Relaxed structures: amorphous As40Si29Te31

A learned potential made each cell by melting and quenching, and DFT then relaxed it at 0 K.

A cell of the glass, with its volume free (As40Si29Te31), relaxed in r2SCAN+rVV10:
100
Lattice="14.3664 0 0 0 14.3664 0 0 0 14.3664" pbc="T T T"
As 14.062 1.974 0.128
As 8.678 7.87 0.317
Si 14.282 6.114 0.44
As 6.048 13.774 0.572
Te 5.716 3.326 0.728
Te 9.386 12.745 0.698
Te 11.89 5.571 0.864
Te 4.349 10.047 1.034
Si 11.188 11.01 1.177
As 10.199 2.035 1.446
Si 12.33 3.091 1.405
Te 0.56 8.322 1.459
Si 4.225 12.519 1.516
Te 1.304 4.446 1.742
Si 13.013 14.018 1.773
As 8.029 9.777 1.859
Si 5.841 1.208 2.127
Te 13.398 11.586 2.236
As 0.474 1.022 2.35
As 4.059 6.546 2.689
As 10.32 9.488 2.799
Si 1.771 6.661 2.942
Si 4.781 8.721 3.138
As 11.358 0.679 3.192
As 7.075 8.011 3.301
As 3.859 0.991 3.469
Te 7.879 4.319 3.477
As 13.151 2.452 3.571
As 3.791 12.924 3.829
Si 7.19 1.911 3.968
As 6.192 12.459 4.273
Te 9.783 11.444 4.498
As 8.657 0.347 5.036
As 4.817 5.64 5.004
As 3.807 9.512 5.148
As 9.396 5.366 5.349
Te 0.869 6.832 5.295
As 5.283 1.7 5.417
As 10.784 3.351 5.611
As 7.401 8.679 5.646
Te 13.736 10.217 5.731
Si 5.905 10.538 5.652
Si 5.171 7.769 6.103
Si 11.738 11.694 6.088
As 12.445 13.955 6.193
As 6.518 14.053 6.215
Te 1.669 3.201 6.264
Si 2.77 5.467 6.286
As 9.16 1.939 6.874
As 6.357 4.043 6.962
As 8.094 5.652 7.5
Si 10.796 0.4 7.709
Si 11.492 4.077 7.74
Te 12.4 6.445 7.849
Si 0.125 10.411 8.176
Te 6.004 11.162 8.213
Te 2.386 11.566 8.203
Si 11.058 11.333 8.284
As 13.791 13.722 8.348
Te 3.282 2.159 8.391
Si 4.583 7.767 8.402
Te 9.938 9.064 8.466
As 3.092 5.892 8.64
Si 4.806 4.246 8.686
Te 9.273 13.02 8.728
As 13.221 2.936 8.863
As 0.935 8.261 8.911
Te 6.46 0.972 9.113
Te 9.467 4.124 9.241
Si 3.081 9.391 9.307
Si 7.642 9.578 9.447
As 12.189 0.809 9.597
As 13.031 11.672 9.58
As 6.534 7.481 9.763
Si 11.969 6.328 10.367
Te 5.467 13.339 10.581
Si 1.905 2.688 10.718
Si 12.474 4.054 10.845
Te 5.806 3.895 11.007
As 9.731 6.987 11.083
Te 1.356 0.374 11.25
Te 13.934 7.994 11.207
Te 3.796 9.929 11.687
As 7.794 10.358 11.743
Si 6.051 8.705 11.769
As 0.171 3.817 11.947
Te 9.418 1.243 11.999
Si 3.549 3.679 12.101
Te 3.156 6.167 12.535
As 11.029 3.262 12.644
Si 0.666 5.99 12.568
Si 9.489 8.845 12.643
Te 9.054 4.978 12.743
As 4.388 0.228 13.2
Te 11.723 9.842 13.337
Te 6.351 7.119 13.761
As 12.867 14.255 13.784
Si 10.584 0.429 14.099
As 3.492 2.398 14.13
Te 2.413 13.19 14.202

A cell of the glass, with its volume free (As40Si29Te31), relaxed in r2SCAN+rVV10:
100
Lattice="14.2528 0 0 0 14.2528 0 0 0 14.2528" pbc="T T T"
Si 1.542 12.539 0.287
Te 10.077 12.776 0.522
Te 10.68 9.136 0.672
Te 2.241 0.637 0.972
As 1.728 8.084 1.129
As 3.424 11.324 1.098
As 12.54 5.926 1.434
Te 13.86 11.561 1.592
Te 5.618 2.305 1.712
Si 13.531 3.75 1.676
Te 10.177 2.577 1.803
Te 7.566 6.532 1.837
Te 4.015 7.547 2.3
Si 1.657 10.204 2.258
Si 3.687 13.308 2.366
As 5.999 14.005 2.358
Si 0.354 6.598 2.462
Si 9.6 7.708 2.523
As 12.544 1.801 2.613
Te 1.494 4.354 2.786
Te 6.399 10.742 2.891
As 11.038 6.002 3.378
As 8.776 11.283 3.89
As 0.055 7.919 4.382
Si 9.231 9.019 4.448
Si 2.845 12.594 4.456
Si 3.516 8.602 4.579
As 1.927 10.388 4.618
Si 5.965 0.44 4.66
As 9.94 0.359 4.902
Te 4.482 2.327 4.999
Te 12.448 3.383 5.048
Te 8.226 3.985 5
Si 5.707 9.478 4.987
Te 0.775 13.935 5.088
Si 12.191 7.139 5.17
Te 12.338 11.285 5.222
As 7.346 7.77 5.306
As 2.047 6.766 5.403
Si 10.156 2.566 5.874
Si 7.99 12.011 6.045
As 7.814 0.125 6.114
As 10.981 9.071 6.083
Te 4.563 13.142 6.278
Si 11.171 13.201 6.506
As 5.004 5.564 6.841
As 6.008 10.953 6.87
Te 12.386 5.58 7.111
Si 7.264 4.763 7.247
Te 1.756 3.302 7.289
Si 0.615 13.851 7.629
Si 1.772 7.435 7.676
As 7.486 8.435 7.696
As 3.456 9.082 7.832
Te 12.591 0.659 7.89
Te 9.619 11.867 7.994
Si 5.289 7.553 8.149
As 2.498 0.93 8.297
As 8.754 6.353 8.297
Te 13.847 8.529 8.281
Te 9.81 2.532 8.444
As 7.132 2.758 8.536
As 3.818 4.278 8.633
As 14.014 12.177 9.139
Si 2.203 5.919 9.411
Si 0.772 10.133 9.823
Te 6.572 13.809 9.834
Te 0.281 4.435 10.069
As 3.042 9.551 10.194
Si 5.812 7.51 10.395
Si 7.71 6.204 10.47
Si 7.097 3.942 10.66
Te 2.067 1.016 10.859
As 10.569 13.681 10.865
Te 11.299 8.035 11.002
Si 0.395 13.389 11.113
As 11.457 5.422 11.298
As 2.287 7.435 11.268
Si 6.447 9.589 11.329
Te 5.263 11.865 11.379
As 9.128 3.206 11.635
As 8.67 10.359 11.566
Si 8.336 13.724 11.626
As 11.58 1.345 12.179
As 4.464 6.804 12.222
Te 14.117 9.995 12.214
Te 5.17 3.549 12.285
As 1.751 11.854 12.283
As 13.718 5.545 12.375
As 11.51 12.125 12.576
Si 9.545 8.46 12.775
As 8.124 6.535 12.868
As 8.155 1.417 12.967
As 13.207 13.912 12.967
As 7.625 12.017 13.181
As 9.962 4.944 13.251
As 5.746 1.301 13.529
Te 14.036 3.179 13.497
Te 5.247 8.993 13.487
Si 10.181 0.991 14.146

A cell of the glass, with its volume free (As40Si29Te31), relaxed in r2SCAN+rVV10:
100
Lattice="14.2654 0 0 0 14.2654 0 0 0 14.2654" pbc="T T T"
As 3.162 9.705 0.352
As 6.564 0.862 0.5
Te 2.088 5.847 0.867
As 8.841 7.414 1.003
Te 0.64 2.228 1.202
As 2.433 13.091 1.298
Si 12.363 2.54 1.353
Si 6.435 12.915 1.434
As 1.383 10.815 1.597
Te 10.684 9.254 1.677
Si 6.172 4.086 1.839
Si 8.507 10.682 1.773
As 8.465 3.446 1.89
As 12.009 4.924 1.945
Te 4.733 2.024 1.972
Si 9.652 5.495 2.322
As 4.431 11.97 2.463
Te 7.091 8.749 2.552
As 11.353 0.846 2.697
Si 1.08 0.252 2.786
Te 5.073 6.117 2.894
As 12.834 11.596 3.326
Te 8.273 12.7 3.27
Te 14.005 7.685 3.53
Si 13.216 13.952 3.672
Si 8.863 3.367 4.243
Si 12.268 4.331 4.256
Si 10.975 2.41 4.424
As 2.485 1.157 4.506
As 3.719 8.905 4.577
As 5.076 13.108 4.567
As 9.103 5.74 4.655
As 0.63 11.351 4.785
Te 0.414 4.199 4.893
As 10.218 9.215 4.909
Si 1.322 9.042 4.961
As 11.145 11.527 5.178
Si 4.567 6.749 5.3
Si 12.179 7.912 5.342
Te 7.401 1.818 5.606
As 5.471 3.626 5.574
As 2.987 13.397 5.826
As 11.278 5.736 5.877
Si 13.293 0.367 5.959
Si 0.788 1.91 5.963
As 6.011 11.317 6.017
As 6.665 7.182 6.396
Si 13.161 11.134 6.389
Te 11.023 1.227 6.592
As 2.875 5.681 6.585
Si 4.215 9.932 6.685
As 1.072 8.304 7.188
Si 6.512 4.961 7.31
As 4.463 0.412 7.375
Si 3.895 3.611 7.385
As 12.998 8.972 7.373
Te 9.613 9.337 7.818
Si 5.898 12.808 7.882
Te 13.648 13.076 7.92
Si 1.917 2.4 7.994
Te 8.754 4.154 8.121
Te 8.271 13.622 8.114
Te 2.26 10.464 8.182
Te 5.464 8.362 8.409
Si 3.746 6.362 8.685
As 0.464 4.146 8.796
As 5.16 4.541 9.249
Te 2.801 0.45 9.4
Te 12.513 2.945 9.515
Si 10.245 7.66 9.603
As 12.528 6.886 9.741
As 8.531 6.022 9.987
Te 5.287 11.749 9.985
As 2.033 6.928 10.261
Te 13.636 10.539 10.335
As 8.425 12.372 10.399
Te 10.883 13.45 10.491
Si 1.383 4.707 10.922
Si 12.055 4.925 10.993
Si 12.696 8.531 11.508
As 8.069 0.134 11.753
Te 10.189 8.958 11.838
Te 9.717 4.694 11.92
Te 3.167 3.258 11.963
As 3.619 7.395 12.05
Te 0.235 14.041 12.085
Te 3.044 10.973 12.339
Si 0.599 11.545 12.3
Te 5.493 14.179 12.548
Te 13.877 4.968 12.755
As 11.016 12.324 12.825
Si 3.724 5.328 13.273
Te 11.343 1.899 13.377
Si 1.924 7.931 13.669
As 13.789 8.296 13.674
Te 6.207 5.181 13.812
As 9.035 13.426 13.866
As 12.594 13.922 13.911
As 7.473 11.48 14.041
As 13.779 10.755 14.238

A cell of the glass, with its volume free (As40Si29Te31), relaxed in r2SCAN+rVV10:
100
Lattice="14.1031 0 0 0 14.1031 0 0 0 14.1031" pbc="T T T"
Te 5.587 9.745 0.176
Si 9.088 8.138 0.523
Te 10.863 6.36 0.979
As 9.328 10.414 1.2
As 6.847 7.715 1.35
As 11.712 11.106 1.348
Si 4.097 1.262 1.534
Te 13.659 4.206 1.471
As 0.939 11.988 1.561
Te 4.995 12.981 1.573
Si 0.427 0.204 1.671
As 2.118 4.68 1.735
Te 2.578 7.386 1.68
As 0.107 8.857 1.924
Si 11.002 13.391 1.875
Te 6.106 2.804 1.995
Si 12.436 7.365 2.707
As 2.082 1.63 2.775
Si 2.954 12.182 2.83
As 8.993 13.603 3.033
Te 4.917 5.391 3.117
Te 12.757 0.222 3.438
Si 9.377 9.83 3.51
Te 7.053 8.824 3.713
As 13.108 5.34 3.823
Te 9.728 2.933 3.851
As 8.698 5.358 4.03
Te 3.332 10.062 4.137
As 11.297 8.566 4.406
As 1.286 6.07 4.522
Te 0.582 9.724 4.529
Si 9.334 11.966 4.638
Te 2.452 13.914 4.595
As 4.608 6.642 5.426
Si 10.136 6.714 5.422
As 1.894 3.945 5.762
Te 5.754 2.881 5.87
Te 7.128 11.898 5.91
Si 7.528 4.745 6.027
As 12.704 2.569 6.086
As 10.212 2.018 6.34
Te 11.335 12.142 6.326
Si 4.039 4.637 6.627
Si 0.691 6.8 6.697
Te 8.524 8.191 6.782
As 6.474 6.587 7.097
Si 11.54 5.968 7.24
Te 0.26 0.786 7.4
As 3.141 1.451 7.422
Te 2.627 8.268 7.421
As 12.848 7.951 7.469
Si 8.966 3.742 7.555
Te 3.61 13.04 7.842
Si 12.858 4.097 7.857
As 1.006 4.785 7.951
Te 7.855 13.025 8.335
Si 10.174 11.982 8.577
As 7.336 2.604 8.914
Si 4.178 4.483 9.052
Te 9.696 5.677 9.123
As 10.705 1.323 9.175
As 10.197 9.709 9.215
As 3.385 2.265 9.73
As 13.464 7.09 9.7
Si 1.682 7.783 9.713
Si 12.467 2.763 9.814
As 6.44 4.734 9.856
As 0.256 1.288 9.999
As 13.602 13.014 10.234
Si 11.244 13.377 10.218
As 5.342 0.703 10.318
As 1.77 10.046 10.438
Te 4.386 10.618 10.435
Si 2.982 5.999 10.527
As 3.461 13.113 10.471
As 8.908 1.905 10.73
Te 12.311 9.215 10.947
Te 8.257 10.063 10.886
Si 9.73 4.013 11.305
Te 1.397 4.582 11.849
As 4.569 7.087 11.916
Te 12.097 3.952 12.008
Si 6.314 3.993 12.125
Te 8.517 7.368 12.23
Si 5.536 1.782 12.483
Te 8.067 12.586 12.509
Si 10.529 13.163 12.47
Si 13.787 12.776 12.64
Si 1.692 9.726 12.771
As 11.932 11.322 13.03
As 8.407 4.649 13.082
Te 13.977 8.075 13.209
As 3.329 1.696 13.44
As 1.839 12.037 13.373
Si 3.52 8.475 13.538
As 13.571 0.839 13.636
As 5.035 5.355 13.586
Si 3.027 4.058 13.669
As 11.085 0.792 14.075
Te 7.326 0.944 14.095

A cell of the glass, with its volume free (As40Si29Te31), relaxed in r2SCAN+rVV10:
100
Lattice="14.206 0 0 0 14.206 0 0 0 14.206" pbc="T T T"
Te 11.798 2.546 0.068
Te 14.087 6.566 0.123
As 2.487 6.646 0.228
Te 6.007 7.122 0.568
Si 10.337 0.869 1.227
Si 8.172 1.858 1.303
As 4.484 3.518 1.284
As 2.084 4.238 1.278
Te 7.719 11.014 1.291
Si 4.003 9.942 1.418
Te 1.039 1.02 1.517
As 8.594 4.211 1.643
As 13.425 9.667 1.587
Te 11.013 8.58 1.661
Te 13.77 12.318 1.732
As 2.571 8.161 2.19
As 6.106 9.219 2.24
As 12.428 3.672 2.34
Si 5.21 5.507 2.32
As 6.602 0.541 2.609
Te 3.633 11.855 3.048
Si 4.993 2.236 3.273
Si 10.26 3.771 3.313
As 11.152 0.14 3.393
Si 7.11 4.817 3.431
Si 1.198 11.433 3.454
As 13.149 1.639 3.574
Si 3.48 6.463 3.561
As 0.57 9.086 3.556
Te 1.592 4.841 3.79
Te 8.169 6.893 4.392
Si 9.822 1.783 4.479
Te 3.142 1.071 4.59
Si 7.554 1.272 4.744
Si 10.112 5.41 4.997
As 6.252 3.296 5.053
Te 12.039 7.043 5.093
Te 12.716 10.509 5.53
Te 4.63 7.323 5.57
Te 12.781 3.158 5.81
Te 0.606 12.374 5.763
As 3.025 9.356 6.068
Te 9.608 12.495 6.123
As 6.817 9.829 6.569
Te 5.542 12.138 6.644
Si 7.465 13.841 6.641
As 10.585 2.063 6.703
As 1.216 7.735 6.661
As 9.177 4.106 6.767
As 4.351 1.348 6.925
Si 12.036 7.68 7.539
Si 8.819 10.595 7.596
As 13.772 9.321 7.682
Te 3.43 3.7 7.817
As 0.655 1.636 7.988
Te 2.57 14.017 8.092
Si 3.711 8.867 8.292
As 6.73 6.625 8.388
Si 10.134 8.752 8.431
As 12.509 5.555 8.535
Te 12.974 14.077 8.618
Si 10.215 4.982 8.686
As 2.476 6.852 8.677
As 6.067 9.018 8.82
Si 7.386 0.346 8.99
As 7.145 2.733 9.134
Si 8.931 6.873 9.26
Si 5.01 3.611 9.789
Te 2.473 10.409 9.873
As 8.574 11.342 9.856
As 10.881 10.395 10.043
As 9.379 13.691 10.069
Si 0.493 2.182 10.374
Te 5.454 13.527 10.352
Te 10.55 3.175 10.504
As 5.566 5.849 10.455
As 13.601 8.244 10.708
As 1.847 8.001 10.794
Si 12.78 6.05 10.875
As 13.071 0.551 11.153
Si 8.136 3.148 11.223
As 2.476 1.28 11.28
Te 0.402 4.398 11.648
Si 8.982 6.649 11.564
As 4.09 3.033 11.92
As 7.223 5.128 12.163
Te 0.447 12.86 12.245
Si 5.372 1.05 12.295
As 10.22 10.055 12.379
Si 8.574 13.566 12.387
Te 8.007 8.723 12.517
As 11.057 6.082 12.596
As 7.661 1.515 13.01
Te 6.68 11.944 12.962
As 13.795 8.884 13.114
Te 3.455 10.158 13.281
Si 1.847 0.442 13.407
Si 11.474 8.328 13.369
Te 10.468 13.016 13.984
Te 4.194 14.061 14.165

A cell of the glass, with its volume free (As40Si29Te31), relaxed in r2SCAN+rVV10:
100
Lattice="14.3762 0 0 0 14.3762 0 0 0 14.3762" pbc="T T T"
Si 7.436 7.864 0.483
Te 3.953 7.341 0.579
As 9.783 7.952 0.789
Te 11.812 0.878 1.067
As 5.18 4.816 1.069
Si 9.347 10.321 1.305
As 6.898 2.395 1.406
As 5.665 11.11 1.441
Te 1.014 5.94 1.638
Te 11.878 11.003 1.713
As 9.431 14.326 1.739
Te 11.532 4.496 2.185
Te 1.917 12.87 2.337
Si 6.507 9.053 2.354
Te 5.212 0.66 2.467
Te 0.638 1.937 2.765
Si 13.953 4.224 2.838
Si 3.712 11.094 2.863
As 1.878 9.567 2.969
As 8.728 1.939 3.064
Si 9.288 7.694 3.092
Si 6.015 5.455 3.264
As 8.379 9.829 3.596
As 8.364 5.494 3.792
Si 5.384 7.598 3.874
Te 2.851 7.346 4.082
Si 7.031 0.779 4.257
Si 11.856 5.545 4.473
As 11.226 7.857 4.479
As 4.684 4.09 4.705
Si 1.568 12.736 4.872
As 14.177 5.187 5.007
As 4.8 11.438 5.039
Si 0.28 1.586 5.205
As 1.164 10.383 5.228
As 3.723 13.602 5.498
As 7.463 13.319 5.633
Te 10.863 3.425 5.658
As 13.917 13.784 5.652
Te 6.286 2.44 6.004
Si 8.033 6.32 6.042
As 6.055 7.655 6.192
As 3.305 9.87 6.297
Te 2.262 2.381 6.54
As 13.593 3.266 6.453
Si 4.746 5.683 6.496
Si 9.883 7.697 6.46
Te 9.596 14.352 6.66
Te 11.17 11.99 6.896
Te 2.551 6.155 7.573
As 11.605 6.702 7.752
Te 8.82 9.641 7.753
Si 10.452 4.634 7.858
Si 3.615 13.484 7.906
As 8.107 4.806 7.987
As 0.09 13.436 8.11
Si 1.87 0.662 8.4
Te 2.765 11.175 8.513
Te 5.955 13.98 8.72
Te 4.573 4.606 8.782
As 12.495 0.034 9.34
Si 11.458 12.269 9.417
Te 5.263 8.557 9.486
Si 7.75 8.268 9.632
Te 11.506 3.394 9.777
As 10.78 7.304 9.959
As 1.84 2.39 10.061
As 8.551 6.096 10.074
Te 0.13 6.641 10.111
Te 13.112 10.426 10.079
Te 8.82 0.73 10.43
As 7.583 11.381 10.547
Si 12.26 5.614 10.721
Si 9.589 12.674 10.828
Si 5.387 13.873 11.232
As 14.245 2.358 11.637
As 5.317 7.107 11.647
As 8.466 9.366 11.65
Te 2.953 13.222 11.591
Si 13.13 0.239 11.665
Si 2.947 1.353 11.867
As 1.566 5.558 12.036
Te 5.382 1.89 12.178
Te 1.882 9.556 12.249
As 12.18 9.469 12.371
Si 3.14 7.383 12.563
As 6.726 12.42 12.622
As 9.423 1.981 12.706
Si 6.507 8.826 12.931
Si 11.201 0.446 13.044
As 10.122 12.707 13.14
Te 12.027 5.139 13.153
Te 14.206 12.899 13.206
As 5.058 10.696 13.387
Si 12.106 11.513 13.628
Te 1.512 2.222 13.712
As 14.285 6.391 13.67
As 14.221 8.957 13.748
As 7.921 0.7 14.225
Te 7.456 5.393 14.308
